Relaxed surfaces of YMoN2 (Pnma)

Miller indices refer to the conventional cell with roughly a = 5.7 Å, b = 3.2 Å, c = 10.6 Å. A slab's termination, or an adsorbate's site, needn't be the most stable one. Unless it was free, the lattice is the bulk crystal's, which may come from another functional.

A (103) slab with N6Y4 beyond the crystal's formula (12 Mo, 30 N and 16 Y atoms), relaxed in r2SCAN:
58
Lattice="3.1895 0 0 0 20.1035 0 0 0 25.9586" pbc="T T F"
N 2.392 16.591 7.889
N 0.797 2.206 8.315
Y 2.392 3.96 8.317
N 2.392 6.523 8.264
Y 2.392 0.5 8.586
Y 0.797 14.847 8.583
N 2.392 13.053 8.658
N 0.797 8.959 9.031
Y 0.797 11.416 8.965
Mo 0.797 7.156 9.127
N 0.797 18.935 9.138
Mo 2.392 17.466 9.389
N 0.797 4.511 9.811
N 2.392 15.441 10.254
Mo 0.797 2.545 10.562
N 2.392 1.146 10.723
N 2.392 11.243 10.71
Mo 2.392 13.347 10.88
N 0.797 7.081 11.093
Y 2.392 8.987 11.092
Y 2.392 5.25 11.404
Y 0.797 19.608 11.551
N 2.392 17.915 11.751
Y 0.797 16.105 11.865
Mo 0.797 11.699 12.109
N 0.797 13.798 12.216
N 0.797 3.612 12.385
Mo 2.392 2.178 12.567
N 0.797 9.52 12.648
N 2.392 0.193 13.311
Mo 0.797 7.535 13.392
N 2.392 6.101 13.574
N 2.392 16.018 13.743
Mo 2.392 18.117 13.85
Y 2.392 13.711 14.093
N 0.797 11.901 14.208
Y 2.392 10.208 14.407
Y 0.797 4.463 14.555
Y 0.797 0.725 14.866
N 2.392 2.631 14.866
Mo 0.797 16.469 15.079
N 0.797 8.567 15.235
N 0.797 18.573 15.249
Mo 2.392 7.168 15.396
N 0.797 14.376 15.704
N 2.392 5.202 16.147
Mo 0.797 12.35 16.57
Mo 2.392 2.557 16.832
N 2.392 10.881 16.821
N 2.392 0.754 16.927
Y 2.392 18.4 16.993
N 0.797 16.764 17.301
Y 0.797 9.213 17.372
Y 2.392 14.97 17.375
Y 0.797 5.753 17.641
N 2.392 7.507 17.643
N 0.797 3.19 17.694
N 0.797 13.225 18.069

A (103) slab with N4Y2 beyond the crystal's formula (14 Mo, 32 N and 16 Y atoms), relaxed in r2SCAN:
62
Lattice="3.1895 0 0 0 20.1035 0 0 0 26.77" pbc="T T F"
N 2.392 0.522 7.671
N 2.392 6.941 8.291
N 2.392 16.826 8.404
Mo 2.392 19.021 8.405
Y 2.392 14.344 8.612
N 0.797 12.613 8.682
Y 0.797 5.174 8.982
Y 2.392 10.881 8.979
Y 0.797 1.655 9.099
N 2.392 3.457 9.134
N 0.797 9.243 9.572
Mo 0.797 17.073 9.577
N 0.797 19.293 9.655
Mo 2.392 7.766 9.808
N 0.797 14.971 10.118
N 2.392 5.79 10.681
Mo 0.797 12.989 10.914
N 2.392 1.505 11.066
N 2.392 11.59 11.08
Mo 2.392 3.61 11.236
Y 2.392 19.291 11.443
N 0.797 17.383 11.595
Y 2.392 15.636 11.878
Y 0.797 9.916 11.973
N 2.392 8.235 12.208
Y 0.797 6.407 12.306
Mo 0.797 1.958 12.45
N 0.797 4.065 12.586
N 0.797 14.037 12.741
Mo 2.392 12.594 12.945
N 0.797 19.848 13.097
N 2.392 10.646 13.673
Mo 0.797 17.901 13.825
N 2.392 16.457 14.029
N 2.392 6.326 14.184
Mo 2.392 8.433 14.32
Y 2.392 3.984 14.464
N 0.797 2.156 14.562
Y 2.392 0.474 14.797
Y 0.797 14.859 14.892
N 2.392 13.111 15.175
Y 0.797 11.203 15.327
Mo 0.797 6.78 15.534
N 0.797 8.886 15.704
N 0.797 18.904 15.69
Mo 2.392 17.505 15.856
N 0.797 4.601 16.089
N 2.392 15.523 16.652
Mo 0.797 2.624 16.962
N 2.392 11.201 17.115
N 2.392 1.148 17.198
Mo 2.392 13.421 17.193
N 0.797 6.934 17.636
Y 2.392 8.736 17.671
Y 2.392 5.217 17.788
Y 0.797 19.613 17.792
N 2.392 17.881 18.088
Y 0.797 16.151 18.158
Mo 0.797 11.473 18.366
N 0.797 13.668 18.366
N 0.797 3.45 18.479
N 0.797 9.869 19.099

A (103) slab with N2Y2 beyond the crystal's formula (14 Mo, 30 N and 16 Y atoms), relaxed in r2SCAN:
60
Lattice="3.1895 0 0 0 20.1035 0 0 0 26.3076" pbc="T T F"
N 2.392 16.412 7.753
Mo 0.797 17.75 7.787
N 2.392 6.542 8.439
N 0.797 2.245 8.475
Y 2.392 4.018 8.485
Y 2.392 0.592 8.647
Y 0.797 14.809 8.703
N 2.392 13.003 8.848
N 0.797 8.953 9.234
Y 0.797 11.389 9.154
Mo 0.797 7.151 9.32
N 0.797 18.949 9.403
Mo 2.392 17.445 9.687
N 0.797 4.542 9.974
N 2.392 15.454 10.378
Mo 0.797 2.562 10.718
N 2.392 1.166 10.86
N 2.392 11.231 10.916
Mo 2.392 13.333 11.049
N 0.797 7.083 11.291
Y 2.392 8.98 11.298
Y 2.392 5.259 11.59
Y 0.797 19.63 11.689
N 2.392 17.902 11.921
Y 0.797 16.085 12.056
Mo 0.797 11.699 12.308
N 0.797 13.799 12.386
N 0.797 3.622 12.543
Mo 2.392 2.186 12.719
N 0.797 9.52 12.854
N 2.392 0.193 13.454
Mo 0.797 7.527 13.589
N 2.392 6.091 13.764
N 2.392 16.017 13.921
Mo 2.392 18.118 14
Y 2.392 13.731 14.252
N 0.797 11.914 14.387
Y 2.392 10.187 14.618
Y 0.797 4.454 14.718
Y 0.797 0.733 15.009
N 2.392 2.63 15.016
Mo 0.797 16.483 15.258
N 0.797 8.547 15.448
N 0.797 18.586 15.392
Mo 2.392 7.15 15.59
N 0.797 14.363 15.929
N 2.392 5.171 16.333
Mo 0.797 12.371 16.621
N 2.392 10.867 16.905
Mo 2.392 2.562 16.987
N 2.392 0.76 17.074
Y 2.392 18.427 17.154
N 0.797 16.814 17.459
Y 2.392 15.008 17.604
Y 0.797 9.121 17.661
Y 0.797 5.695 17.822
N 2.392 7.468 17.833
N 0.797 3.171 17.868
Mo 2.392 12.066 18.521
N 0.797 13.404 18.555

A (103) slab (16 Mo, 32 N and 16 Y atoms), relaxed in r2SCAN:
64
Lattice="3.1895 0 0 0 20.1035 0 0 0 26.77" pbc="T T F"
N 2.392 0.517 7.684
N 2.392 6.757 7.996
Mo 0.797 8.074 8.024
N 2.392 16.846 8.403
Mo 2.392 19.02 8.431
Y 2.392 14.411 8.608
N 0.797 12.656 8.662
Y 2.392 10.996 8.877
Y 0.797 5.144 8.957
Y 0.797 1.626 9.118
N 2.392 3.406 9.18
N 0.797 9.272 9.646
Mo 0.797 17.095 9.59
N 0.797 19.305 9.681
Mo 2.392 7.768 9.947
N 0.797 14.991 10.115
N 2.392 5.796 10.632
Mo 0.797 13.009 10.902
N 2.392 11.615 11.05
N 2.392 1.49 11.114
Mo 2.392 3.586 11.249
Y 2.392 19.285 11.474
N 0.797 17.394 11.622
Y 0.797 9.944 11.94
Y 2.392 15.653 11.884
N 2.392 8.222 12.166
Y 0.797 6.391 12.319
Mo 0.797 1.952 12.484
N 0.797 4.065 12.594
N 0.797 14.048 12.728
Mo 2.392 12.608 12.928
N 0.797 19.858 13.13
N 2.392 10.636 13.64
Mo 0.797 17.886 13.842
N 2.392 16.446 14.042
N 2.392 6.326 14.176
Mo 2.392 8.438 14.286
Y 2.392 3.999 14.451
N 0.797 2.168 14.604
Y 2.392 0.446 14.83
Y 0.797 14.842 14.886
N 2.392 13.1 15.148
Y 0.797 11.21 15.296
Mo 0.797 6.805 15.521
N 0.797 8.9 15.656
N 0.797 18.879 15.72
Mo 2.392 17.485 15.868
N 0.797 4.595 16.138
N 2.392 15.503 16.655
Mo 0.797 2.623 16.823
N 2.392 1.119 17.124
N 2.392 11.189 17.089
Mo 2.392 13.399 17.18
N 0.797 6.985 17.59
Y 2.392 8.765 17.652
Y 2.392 5.246 17.813
Y 0.797 19.498 17.893
N 2.392 17.838 18.108
Y 0.797 16.083 18.162
Mo 0.797 11.474 18.339
N 0.797 13.648 18.367
Mo 2.392 2.317 18.746
N 0.797 3.634 18.774
N 0.797 9.874 19.086

A (103) slab (16 Mo, 32 N and 16 Y atoms), relaxed in r2SCAN:
64
Lattice="3.1895 0 0 0 20.1035 0 0 0 27.7751" pbc="T T F"
N 0.797 19.455 7.677
N 2.392 16.615 8.507
Mo 0.797 17.9 8.48
N 2.392 6.297 8.712
Mo 2.392 8.216 8.811
Y 2.392 4.002 9.111
Y 2.392 0.554 9.197
N 0.797 2.264 9.208
Y 0.797 14.875 9.483
N 2.392 13.099 9.631
N 0.797 8.992 9.928
Y 0.797 11.413 9.851
Mo 0.797 6.728 10.064
N 0.797 18.891 10.273
Mo 2.392 17.471 10.568
N 0.797 4.612 10.658
N 2.392 15.45 11.153
Mo 0.797 2.599 11.403
N 2.392 1.194 11.525
N 2.392 11.213 11.624
Mo 2.392 13.333 11.787
Y 2.392 8.866 11.924
N 0.797 7.065 12.112
Y 2.392 5.287 12.367
Y 0.797 19.696 12.445
N 2.392 17.922 12.685
Y 0.797 16.084 12.827
Mo 0.797 11.662 13.018
N 0.797 13.779 13.119
N 0.797 3.639 13.238
Mo 2.392 2.212 13.43
N 0.797 9.477 13.594
N 2.392 0.236 14.181
Mo 0.797 7.5 14.345
N 2.392 6.074 14.537
N 2.392 16.038 14.657
Mo 2.392 18.155 14.757
Y 2.392 13.733 14.948
N 0.797 11.894 15.09
Y 2.392 10.121 15.33
Y 0.797 4.426 15.408
N 2.392 2.647 15.664
Y 0.797 0.846 15.852
Mo 0.797 16.484 15.988
N 0.797 8.519 16.25
N 0.797 18.603 16.151
Mo 2.392 7.114 16.372
N 0.797 14.367 16.622
N 2.392 5.101 17.117
Mo 0.797 12.345 17.208
N 2.392 10.925 17.502
Mo 2.392 2.985 17.711
N 2.392 0.721 17.847
Y 2.392 18.403 17.924
N 0.797 16.717 18.144
Y 2.392 14.941 18.292
N 2.392 7.448 18.567
Y 0.797 9.159 18.578
Y 0.797 5.711 18.665
Mo 0.797 1.497 18.965
N 0.797 3.416 19.063
Mo 2.392 11.916 19.295
N 0.797 13.201 19.268
N 2.392 10.361 20.098

A (213) slab (24 Mo, 48 N and 24 Y atoms), relaxed in r2SCAN:
96
Lattice="8.5577 0 0 -1.4254 12.3265 0 0 0 26.0892" pbc="T T F"
Y 5.695 10.55 7.795
N -0.946 11.707 8.023
N 2.75 2.493 8.065
N 6.941 8.633 8.162
Y 6.863 4.133 8.283
N 3.568 11.478 8.254
Mo 8.203 1.159 8.452
Mo 0.096 9.594 8.549
Y 2.978 0.173 8.579
N 0.407 5.178 8.71
N 6.321 1.863 8.825
N 1.327 8.055 8.773
Mo 1.344 3.11 8.918
N 4.86 5.077 8.875
Mo -0.397 7.055 8.914
Y 2.713 6.059 9.267
Y 3.177 9.563 9.519
Y 4.452 3.057 9.942
N 4.386 7.626 9.879
Mo 5.851 0.125 9.984
N 0.881 1.393 10.013
N 5.345 10.458 10.004
N 1.009 10.59 9.968
Mo 6.274 8.492 10.149
Mo 5.585 5.991 10.493
N 3.901 0.759 10.603
N 2.314 4.003 10.57
N 6.656 3.993 10.597
Mo 7.459 2.076 10.661
Y -1.091 11.478 10.664
N 7.53 6.895 10.8
Y 0.195 4.959 11.216
Y 0.79 8.496 11.389
N 2.012 6.524 11.63
N 7.035 0.294 11.749
N 2.885 9.43 11.794
Mo 2.016 11.38 11.833
Y 2.09 1.973 11.865
N 7.18 9.419 11.859
Mo 3.913 7.399 11.955
Mo 3.199 4.909 12.316
Mo 5.112 0.972 12.359
N 4.235 2.902 12.388
Y 5.063 10.339 12.409
N -0.017 2.902 12.466
N 5.135 5.795 12.581
N 0.102 12.01 12.552
Y 6.355 3.841 12.96
Y 6.958 7.385 13.129
N -0.38 5.431 13.508
N 3.227 11.542 13.537
N 4.772 8.325 13.623
Y 8.25 0.888 13.68
N 0.52 8.324 13.701
Mo -0.357 10.254 13.731
Mo 1.556 6.317 13.773
Mo 0.842 3.827 14.135
N 6.132 1.808 14.23
Y 2.665 9.254 14.224
N 1.87 1.796 14.296
N 6.278 10.933 14.341
Mo 1.314 12.173 14.256
N 2.743 4.703 14.459
Y 3.964 2.731 14.7
Y 4.56 6.268 14.873
N 5.783 4.332 15.289
Mo 5.854 9.151 15.428
Y 4.421 12.074 15.425
N 2.441 7.224 15.519
N 6.656 7.233 15.492
N 0.854 10.467 15.486
Mo 7.727 5.235 15.596
Mo 7.039 2.734 15.941
N 3.745 0.637 16.121
N 7.967 0.768 16.085
Y 0.303 8.169 16.147
N 3.874 9.834 16.076
Mo -1.096 11.101 16.105
N 0.369 3.6 16.21
Y 1.578 1.663 16.571
Y 2.042 5.167 16.822
Mo 5.152 4.171 17.175
N -0.105 6.149 17.215
Mo 3.411 8.116 17.171
N 3.428 3.171 17.317
N 6.991 9.363 17.265
N 4.348 6.048 17.379
Mo 4.659 1.632 17.54
Y 1.777 11.053 17.511
Mo 5.11 10.068 17.637
Y 6.45 7.093 17.806
N -0.238 12.075 17.836
N 6.371 2.593 17.927
N 2.005 8.734 18.024
N 4.275 11.846 18.066
Y 7.618 0.676 18.294
